Relaxed structures from a DFT study of Sn on Rh's site at the 1/2⟨110⟩ 60° dislocation in Rh (Fm-3m)

They can include metastable forms and reference structures, such as a clean host or a free molecule. Learned potentials proposed many of the starting structures, and made any amorphous part.

The defect in the dipole's cell (Rh629Sn), relaxed in PBEsol with the first 423 atoms held:
630
Lattice="40.6923 0 -0.6684 1.2043 26.2167 0.6924 0 0 8.0214" pbc="T T T"
Rh 19.523 1.009 -0.283
Rh 24.29 0.858 -0.246
Rh 25.884 3.016 -0.175
Rh 21.156 3.115 -0.21
Rh 22.783 5.244 -0.15
Rh 38.204 7.618 -0.202
Rh 30.61 3.037 -0.112
Rh 35.337 3.162 -0.056
Rh 27.461 5.187 -0.125
Rh 32.133 5.243 -0.098
Rh 36.815 5.379 -0.078
Rh 24.398 7.395 -0.107
Rh 29.011 7.377 -0.102
Rh 19.806 7.525 -0.113
Rh 33.62 7.463 -0.122
Rh 25.966 9.565 -0.075
Rh 21.406 9.667 -0.066
Rh 40.088 3.338 0.003
Rh 22.964 11.813 -0.026
Rh 23.121 18.385 0.141
Rh 2.021 7.829 0.24
Rh 22.22 22.829 0.285
Rh 23.88 24.935 0.37
Rh 0.868 5.543 0.703
Rh 2.701 1.299 0.774
Rh 7.524 1.367 0.937
Rh 4.237 3.482 0.891
Rh 17.13 1.117 1.041
Rh 12.33 1.321 1.006
Rh 9.119 3.534 1.036
Rh 40.47 7.722 1.049
Rh 21.91 0.917 1.071
Rh 23.523 3.05 1.142
Rh 18.78 3.206 1.115
Rh 13.991 3.427 1.091
Rh 5.761 5.64 1.101
Rh 28.246 3.013 1.191
Rh 25.124 5.201 1.198
Rh 29.797 5.202 1.227
Rh 20.435 5.313 1.179
Rh 34.471 5.305 1.249
Rh 15.682 5.508 1.171
Rh 10.679 5.668 1.161
Rh 22.096 7.448 1.227
Rh 26.704 7.371 1.234
Rh 31.317 7.41 1.23
Rh 35.918 7.533 1.186
Rh 17.535 7.624 1.223
Rh 13.092 7.872 1.235
Rh 32.972 3.09 1.255
Rh 37.709 3.246 1.306
Rh 39.172 5.462 1.281
Rh 8.712 7.89 1.279
Rh 23.683 9.601 1.267
Rh 28.251 9.561 1.252
Rh 19.139 9.757 1.275
Rh 14.644 9.988 1.295
Rh 10.167 10.113 1.344
Rh 25.233 11.763 1.299
Rh 20.701 11.896 1.32
Rh 16.198 12.118 1.341
Rh 4.257 7.856 1.431
Rh 5.706 10.07 1.444
Rh 7.198 12.293 1.428
Rh 11.697 12.292 1.371
Rh 22.263 14.033 1.359
Rh 17.765 14.255 1.383
Rh 13.247 14.443 1.402
Rh 8.709 14.504 1.432
Rh 19.325 16.389 1.43
Rh 14.805 16.59 1.442
Rh 2.382 25.305 1.436
Rh 2.685 12.212 1.54
Rh 4.172 14.444 1.496
Rh 5.676 16.668 1.478
Rh 10.244 16.691 1.451
Rh 20.916 18.511 1.486
Rh 16.405 18.732 1.489
Rh 7.199 18.879 1.478
Rh 11.812 18.861 1.483
Rh 22.987 20.644 1.546
Rh 18.137 20.854 1.539
Rh 4.077 21.012 1.474
Rh 13.427 21.012 1.526
Rh 8.749 21.069 1.501
Rh 5.6 23.218 1.488
Rh 7.151 25.407 1.544
Rh 1.209 9.975 1.613
Rh 19.818 22.943 1.608
Rh 15.054 23.141 1.586
Rh 10.326 23.24 1.551
Rh 11.919 25.398 1.622
Rh 21.478 25.03 1.687
Rh 16.687 25.248 1.658
Rh 0.304 1.219 2.051
Rh 1.797 3.434 2.077
Rh 5.11 1.342 2.204
Rh 9.931 1.367 2.315
Rh 6.673 3.512 2.323
Rh 3.327 5.594 2.303
Rh 24.29 0.858 2.428
Rh 19.523 1.009 2.391
Rh 14.732 1.227 2.363
Rh 16.392 3.313 2.441
Rh 11.568 3.517 2.406
Rh 25.884 3.016 2.499
Rh 21.156 3.115 2.464
Rh 22.783 5.244 2.524
Rh 27.461 5.187 2.549
Rh 18.073 5.403 2.511
Rh 13.223 5.612 2.504
Rh 8.193 5.663 2.482
Rh 38.204 7.618 2.472
Rh 30.61 3.037 2.562
Rh 35.337 3.162 2.617
Rh 32.133 5.243 2.576
Rh 36.815 5.379 2.596
Rh 24.398 7.395 2.567
Rh 29.011 7.377 2.572
Rh 19.806 7.525 2.561
Rh 33.62 7.463 2.552
Rh 15.296 7.746 2.563
Rh 10.905 7.923 2.589
Rh 25.966 9.565 2.599
Rh 21.406 9.667 2.608
Rh 16.886 9.868 2.619
Rh 22.964 11.813 2.648
Rh 40.088 3.338 2.677
Rh 6.492 7.859 2.666
Rh 7.936 10.096 2.723
Rh 12.404 10.082 2.652
Rh 18.446 12.002 2.666
Rh 13.949 12.223 2.691
Rh 9.446 12.31 2.731
Rh 20.013 14.139 2.709
Rh 15.511 14.36 2.73
Rh 4.946 12.263 2.812
Rh 6.442 14.485 2.795
Rh 10.978 14.492 2.751
Rh 21.568 16.268 2.755
Rh 17.072 16.499 2.775
Rh 7.96 16.694 2.798
Rh 12.528 16.655 2.783
Rh 23.121 18.385 2.815
Rh 18.676 18.633 2.826
Rh 4.893 18.845 2.82
Rh 14.114 18.809 2.823
Rh 9.506 18.885 2.816
Rh 6.413 21.054 2.822
Rh 3.238 23.165 2.794
Rh 4.764 25.371 2.82
Rh 2.021 7.829 2.913
Rh 3.464 10.04 2.855
Rh 20.527 20.749 2.879
Rh 15.775 20.943 2.871
Rh 11.086 21.055 2.852
Rh 17.43 23.051 2.935
Rh 7.963 23.243 2.859
Rh 12.687 23.206 2.908
Rh 9.538 25.418 2.928
Rh 22.22 22.829 2.959
Rh 23.88 24.935 3.044
Rh 19.08 25.14 3.009
Rh 14.3 25.339 2.979
Rh 2.701 1.299 3.447
Rh 0.868 5.543 3.376
Rh 7.524 1.367 3.611
Rh 4.237 3.482 3.565
Rh 21.91 0.917 3.744
Rh 17.13 1.117 3.714
Rh 12.33 1.321 3.679
Rh 9.119 3.534 3.71
Rh 40.47 7.722 3.722
Rh 23.523 3.05 3.816
Rh 18.78 3.206 3.788
Rh 13.991 3.427 3.765
Rh 15.682 5.508 3.845
Rh 5.761 5.64 3.775
Rh 10.679 5.668 3.835
Rh 28.247 3.013 3.864
Rh 32.972 3.09 3.929
Rh 25.124 5.201 3.871
Rh 29.797 5.202 3.901
Rh 20.435 5.313 3.852
Rh 34.471 5.305 3.923
Rh 22.096 7.448 3.901
Rh 26.704 7.371 3.908
Rh 31.317 7.41 3.904
Rh 35.918 7.533 3.86
Rh 17.535 7.624 3.897
Rh 13.092 7.872 3.909
Rh 23.683 9.601 3.941
Rh 28.251 9.561 3.926
Rh 19.139 9.757 3.949
Rh 37.709 3.246 3.98
Rh 39.172 5.462 3.955
Rh 8.712 7.89 3.953
Rh 14.644 9.988 3.969
Rh 10.167 10.113 4.018
Rh 25.233 11.763 3.972
Rh 20.7 11.896 3.994
Rh 16.198 12.118 4.015
Rh 11.697 12.292 4.044
Rh 22.263 14.033 4.033
Rh 4.257 7.856 4.105
Rh 5.706 10.07 4.117
Rh 7.198 12.293 4.102
Rh 17.765 14.255 4.057
Rh 13.247 14.443 4.076
Rh 8.709 14.504 4.106
Rh 19.325 16.389 4.104
Rh 14.805 16.59 4.116
Rh 10.244 16.691 4.125
Rh 4.077 21.012 4.148
Rh 2.382 25.305 4.11
Rh 2.685 12.212 4.213
Rh 4.172 14.444 4.17
Rh 5.676 16.668 4.152
Rh 20.916 18.511 4.16
Rh 16.405 18.732 4.162
Rh 7.199 18.879 4.152
Rh 11.812 18.861 4.156
Rh 22.987 20.644 4.22
Rh 18.137 20.854 4.213
Rh 13.427 21.012 4.2
Rh 8.749 21.069 4.175
Rh 5.6 23.218 4.161
Rh 10.326 23.24 4.225
Rh 7.151 25.407 4.217
Rh 1.209 9.975 4.286
Rh 19.818 22.943 4.282
Rh 15.054 23.141 4.26
Rh 16.687 25.248 4.332
Rh 11.919 25.398 4.295
Rh 21.478 25.03 4.36
Rh 0.304 1.219 4.725
Rh 1.797 3.434 4.751
Rh 5.11 1.342 4.877
Rh 14.732 1.227 5.036
Rh 9.931 1.367 4.989
Rh 6.672 3.512 4.996
Rh 3.327 5.594 4.977
Rh 24.29 0.858 5.102
Rh 19.523 1.009 5.065
Rh 21.156 3.115 5.138
Rh 16.392 3.313 5.115
Rh 11.568 3.517 5.079
Rh 38.204 7.618 5.146
Rh 25.884 3.016 5.173
Rh 30.61 3.037 5.236
Rh 22.783 5.244 5.198
Rh 27.461 5.187 5.223
Rh 32.133 5.243 5.25
Rh 18.073 5.403 5.184
Rh 13.223 5.612 5.177
Rh 8.193 5.663 5.156
Rh 24.398 7.395 5.241
Rh 29.011 7.377 5.246
Rh 19.806 7.525 5.234
Rh 33.62 7.463 5.226
Rh 15.296 7.746 5.237
Rh 35.337 3.162 5.291
Rh 40.088 3.338 5.35
Rh 36.815 5.379 5.27
Rh 6.492 7.859 5.34
Rh 10.905 7.923 5.263
Rh 25.966 9.565 5.272
Rh 21.406 9.667 5.282
Rh 16.886 9.868 5.293
Rh 12.404 10.082 5.325
Rh 22.964 11.813 5.321
Rh 18.446 12.002 5.34
Rh 7.936 10.096 5.397
Rh 13.949 12.223 5.365
Rh 9.446 12.31 5.404
Rh 20.013 14.139 5.382
Rh 15.511 14.36 5.403
Rh 10.978 14.492 5.425
Rh 21.568 16.268 5.429
Rh 17.072 16.499 5.448
Rh 3.464 10.04 5.529
Rh 4.946 12.263 5.486
Rh 6.442 14.485 5.469
Rh 7.96 16.694 5.472
Rh 12.528 16.655 5.456
Rh 23.121 18.385 5.488
Rh 18.676 18.633 5.5
Rh 4.893 18.845 5.494
Rh 14.114 18.809 5.497
Rh 9.506 18.885 5.49
Rh 15.775 20.943 5.544
Rh 6.413 21.054 5.496
Rh 11.086 21.055 5.526
Rh 3.238 23.165 5.468
Rh 7.963 23.243 5.533
Rh 4.764 25.371 5.494
Rh 2.021 7.829 5.587
Rh 20.527 20.749 5.552
Rh 22.22 22.829 5.633
Rh 17.43 23.051 5.608
Rh 12.687 23.206 5.582
Rh 9.538 25.418 5.602
Rh 23.88 24.935 5.718
Rh 19.08 25.14 5.682
Rh 14.3 25.339 5.653
Rh 0.868 5.543 6.05
Rh 2.701 1.299 6.121
Rh 4.237 3.482 6.239
Rh 7.524 1.367 6.284
Rh 21.91 0.917 6.418
Rh 17.13 1.117 6.388
Rh 12.33 1.321 6.353
Rh 13.991 3.427 6.438
Rh 9.119 3.534 6.383
Rh 5.761 5.64 6.449
Rh 40.47 7.722 6.396
Rh 23.523 3.05 6.489
Rh 28.247 3.013 6.538
Rh 18.78 3.206 6.462
Rh 25.124 5.201 6.545
Rh 20.435 5.313 6.526
Rh 15.682 5.508 6.518
Rh 10.679 5.668 6.509
Rh 35.918 7.533 6.533
Rh 32.972 3.09 6.603
Rh 29.797 5.202 6.575
Rh 34.471 5.305 6.596
Rh 39.172 5.462 6.629
Rh 22.096 7.448 6.574
Rh 26.704 7.371 6.581
Rh 31.317 7.41 6.577
Rh 17.535 7.624 6.571
Rh 8.712 7.89 6.627
Rh 13.092 7.872 6.583
Rh 23.683 9.601 6.614
Rh 28.251 9.561 6.599
Rh 19.139 9.757 6.622
Rh 14.644 9.988 6.643
Rh 25.233 11.763 6.646
Rh 37.709 3.246 6.654
Rh 10.167 10.113 6.691
Rh 20.701 11.896 6.667
Rh 16.198 12.118 6.689
Rh 11.697 12.292 6.718
Rh 22.263 14.033 6.706
Rh 17.765 14.255 6.731
Rh 4.257 7.856 6.778
Rh 5.706 10.071 6.791
Rh 7.198 12.293 6.775
Rh 4.172 14.444 6.843
Rh 13.247 14.443 6.75
Rh 8.709 14.504 6.78
Rh 19.325 16.389 6.778
Rh 14.805 16.59 6.79
Rh 5.676 16.668 6.826
Rh 10.244 16.691 6.799
Rh 20.916 18.511 6.834
Rh 16.405 18.732 6.836
Rh 7.199 18.879 6.826
Rh 11.812 18.861 6.83
Rh 4.077 21.012 6.821
Rh 8.749 21.069 6.848
Rh 5.6 23.218 6.835
Rh 2.382 25.305 6.784
Rh 2.685 12.212 6.887
Rh 22.987 20.644 6.893
Rh 18.137 20.854 6.886
Rh 13.427 21.012 6.874
Rh 15.054 23.141 6.934
Rh 10.326 23.24 6.898
Rh 7.151 25.407 6.891
Rh 1.209 9.975 6.96
Rh 19.818 22.943 6.956
Rh 21.478 25.03 7.035
Rh 16.687 25.248 7.006
Rh 11.919 25.398 6.969
Rh 0.304 1.219 7.398
Rh 1.797 3.434 7.424
Rh 5.11 1.342 7.551
Rh 14.732 1.227 7.71
Rh 9.931 1.367 7.662
Rh 6.672 3.512 7.67
Rh 3.327 5.594 7.651
Rh 16.392 3.313 7.788
Rh 11.568 3.517 7.753
Rh 8.193 5.663 7.829
Rh 18.073 5.403 7.858
Rh 13.223 5.612 7.851
Rh 15.296 7.746 7.911
Rh 10.905 7.924 7.936
Rh 6.492 7.859 8.014
Rh 16.886 9.868 7.967
Rh 12.404 10.082 7.999
Rh 18.446 12.002 8.014
Rh 13.949 12.223 8.038
Rh 7.936 10.096 8.07
Rh 9.446 12.31 8.078
Rh 20.013 14.139 8.057
Rh 15.511 14.36 8.078
Rh 6.442 14.485 8.143
Rh 10.978 14.492 8.1
Rh 21.568 16.268 8.102
Rh 17.072 16.499 8.123
Rh 7.96 16.694 8.146
Rh 12.528 16.655 8.131
Rh 3.238 23.165 8.142
Rh 3.464 10.04 8.202
Rh 4.946 12.263 8.16
Rh 18.676 18.633 8.174
Rh 4.893 18.845 8.168
Rh 14.114 18.809 8.171
Rh 9.506 18.885 8.164
Rh 20.527 20.749 8.227
Rh 15.775 20.943 8.219
Rh 6.413 21.054 8.171
Rh 11.086 21.055 8.2
Rh 7.963 23.243 8.207
Rh 4.764 25.371 8.168
Rh 17.43 23.051 8.283
Rh 12.687 23.206 8.256
Rh 14.3 25.339 8.327
Rh 9.538 25.418 8.276
Rh 19.08 25.14 8.357
Rh 39.641 9.875 -0.3
Rh 29.055 0.854 -0.173
Rh 35.099 9.696 -0.169
Rh 36.583 11.937 -0.231
Rh 33.528 14.034 -0.158
Rh 33.827 0.95 -0.064
Rh 30.534 9.586 -0.101
Rh 27.502 11.75 -0.055
Rh 32.038 11.806 -0.117
Rh 30.504 16.184 -0.057
Rh 38.6 1.124 0.006
Rh 24.514 13.964 0.007
Rh 29.012 13.961 -0.048
Rh 26.043 16.141 0.037
Rh 27.493 18.365 0.106
Rh 25.526 20.587 0.217
Rh 30.431 20.626 0.274
Rh 27.085 22.724 0.34
Rh 28.68 24.894 0.435
Rh 31.948 22.8 0.454
Rh 35.375 20.763 0.644
Rh 33.504 24.959 0.593
Rh 36.834 22.936 0.702
Rh 38.301 25.131 0.699
Rh 40.093 20.877 0.782
Rh 41.568 23.093 0.763
Rh 40.327 14.303 0.942
Rh 38.716 18.637 0.91
Rh 38.848 12.039 1.031
Rh 37.268 16.372 1.005
Rh 26.67 0.841 1.119
Rh 37.375 9.776 1.11
Rh 35.797 14.102 1.097
Rh 31.445 0.887 1.225
Rh 32.817 9.632 1.208
Rh 34.31 11.867 1.171
Rh 31.26 13.978 1.243
Rh 32.735 16.184 1.213
Sn 34.193 18.482 1.159
Rh 36.211 1.033 1.31
Rh 29.77 11.772 1.257
Rh 26.765 13.945 1.322
Rh 28.274 16.16 1.333
Rh 23.807 16.173 1.4
Rh 29.716 18.399 1.397
Rh 1.116 16.554 1.548
Rh 25.305 18.33 1.465
Rh 2.594 18.791 1.497
Rh 28.008 20.594 1.573
Rh 24.639 22.739 1.644
Rh 32.801 20.706 1.716
Rh 29.526 22.754 1.723
Rh 26.276 24.89 1.734
Rh 31.092 24.923 1.835
Rh 34.401 22.821 1.958
Rh 35.901 25.036 1.995
Rh 37.736 20.797 2.092
Rh 39.2 23.01 2.074
Rh 40.692 25.223 2.069
Rh 40.997 18.721 2.195
Rh 41.112 12.135 2.287
Rh 39.535 16.472 2.272
Rh 36.474 18.524 2.33
Rh 39.641 9.875 2.374
Rh 36.583 11.936 2.441
Rh 38.061 14.206 2.353
Rh 29.055 0.853 2.501
Rh 35.099 9.695 2.504
Rh 33.528 14.034 2.519
Rh 35.017 16.225 2.457
Rh 33.827 0.95 2.611
Rh 30.534 9.585 2.573
Rh 27.502 11.75 2.619
Rh 32.038 11.804 2.559
Rh 29.013 13.964 2.628
Rh 30.503 16.185 2.616
Rh 38.6 1.124 2.68
Rh 24.514 13.964 2.68
Rh 26.044 16.141 2.71
Rh 31.908 18.422 2.704
Rh 3.395 16.62 2.843
Rh 27.494 18.365 2.778
Rh 1.742 20.951 2.8
Rh 1.903 14.383 2.884
Rh 25.526 20.587 2.891
Rh 30.417 20.627 2.953
Rh 27.084 22.724 3.013
Rh 31.959 22.793 3.149
Rh 28.679 24.894 3.109
Rh 35.337 20.706 3.331
Rh 33.506 24.96 3.268
Rh 36.809 22.915 3.372
Rh 41.567 23.093 3.437
Rh 38.3 25.13 3.372
Rh 40.092 20.879 3.455
Rh 40.328 14.303 3.615
Rh 38.722 18.635 3.586
Rh 38.849 12.037 3.704
Rh 37.271 16.371 3.684
Rh 26.67 0.841 3.793
Rh 37.375 9.777 3.786
Rh 34.308 11.859 3.845
Rh 35.8 14.087 3.78
Rh 31.444 0.887 3.899
Rh 32.817 9.631 3.882
Rh 29.768 11.769 3.931
Rh 31.267 13.99 3.917
Rh 32.749 16.213 3.88
Rh 34.18 18.412 3.857
Rh 36.21 1.032 3.983
Rh 26.765 13.944 3.996
Rh 28.273 16.157 4.008
Rh 23.807 16.173 4.074
Rh 25.305 18.33 4.14
Rh 29.698 18.404 4.083
Rh 1.118 16.554 4.221
Rh 2.595 18.791 4.172
Rh 27.997 20.597 4.248
Rh 24.639 22.74 4.318
Rh 32.856 20.661 4.391
Rh 29.523 22.751 4.398
Rh 26.276 24.89 4.408
Rh 31.092 24.918 4.507
Rh 34.402 22.816 4.629
Rh 39.193 23.008 4.745
Rh 35.902 25.033 4.668
Rh 40.691 25.222 4.742
Rh 37.732 20.79 4.765
Rh 39.54 16.466 4.944
Rh 40.987 18.721 4.87
Rh 39.642 9.875 5.048
Rh 41.113 12.135 4.961
Rh 38.068 14.204 5.025
Rh 36.443 18.525 4.998
Rh 36.581 11.945 5.116
Rh 35.011 16.264 5.117
Rh 29.055 0.854 5.174
Rh 30.534 9.586 5.247
Rh 35.099 9.693 5.178
Rh 32.037 11.809 5.231
Rh 33.528 14.036 5.192
Rh 33.827 0.949 5.284
Rh 27.502 11.751 5.293
Rh 29.015 13.963 5.3
Rh 30.507 16.188 5.29
Rh 31.949 18.411 5.329
Rh 38.599 1.124 5.353
Rh 24.514 13.963 5.354
Rh 26.042 16.141 5.384
Rh 3.395 16.62 5.517
Rh 27.499 18.363 5.454
Rh 1.743 20.95 5.473
Rh 1.903 14.383 5.558
Rh 25.52 20.588 5.565
Rh 30.429 20.619 5.624
Rh 27.083 22.724 5.688
Rh 31.958 22.781 5.813
Rh 28.68 24.894 5.783
Rh 33.504 24.959 5.939
Rh 35.339 20.711 5.999
Rh 36.814 22.916 6.048
Rh 38.301 25.13 6.045
Rh 40.094 20.88 6.129
Rh 41.568 23.093 6.11
Rh 38.721 18.636 6.247
Rh 40.328 14.303 6.291
Rh 37.275 16.365 6.347
Rh 38.849 12.037 6.379
Rh 35.802 14.092 6.439
Rh 26.67 0.841 6.467
Rh 37.375 9.777 6.457
Rh 34.309 11.862 6.519
Rh 34.205 18.417 6.478
Rh 31.445 0.887 6.572
Rh 32.817 9.632 6.556
Rh 29.768 11.77 6.604
Rh 31.266 13.992 6.592
Rh 32.752 16.218 6.561
Rh 36.211 1.033 6.657
Rh 26.764 13.944 6.67
Rh 23.807 16.173 6.748
Rh 28.272 16.155 6.682
Rh 29.703 18.398 6.744
Rh 25.304 18.33 6.812
Rh 2.593 18.791 6.844
Rh 1.118 16.554 6.896
Rh 28.003 20.596 6.92
Rh 24.64 22.739 6.992
Rh 32.865 20.67 7.062
Rh 29.526 22.751 7.07
Rh 26.276 24.89 7.082
Rh 31.089 24.926 7.178
Rh 34.399 22.827 7.303
Rh 35.901 25.035 7.341
Rh 37.741 20.798 7.44
Rh 39.202 23.013 7.418
Rh 40.693 25.224 7.416
Rh 40.995 18.721 7.544
Rh 41.112 12.135 7.635
Rh 39.535 16.472 7.618
Rh 36.492 18.529 7.638
Rh 38.062 14.206 7.7
Rh 35.024 16.242 7.774
Rh 31.93 18.413 7.988
Rh 1.742 20.951 8.148
Rh 1.903 14.383 8.232
Rh 3.395 16.62 8.191
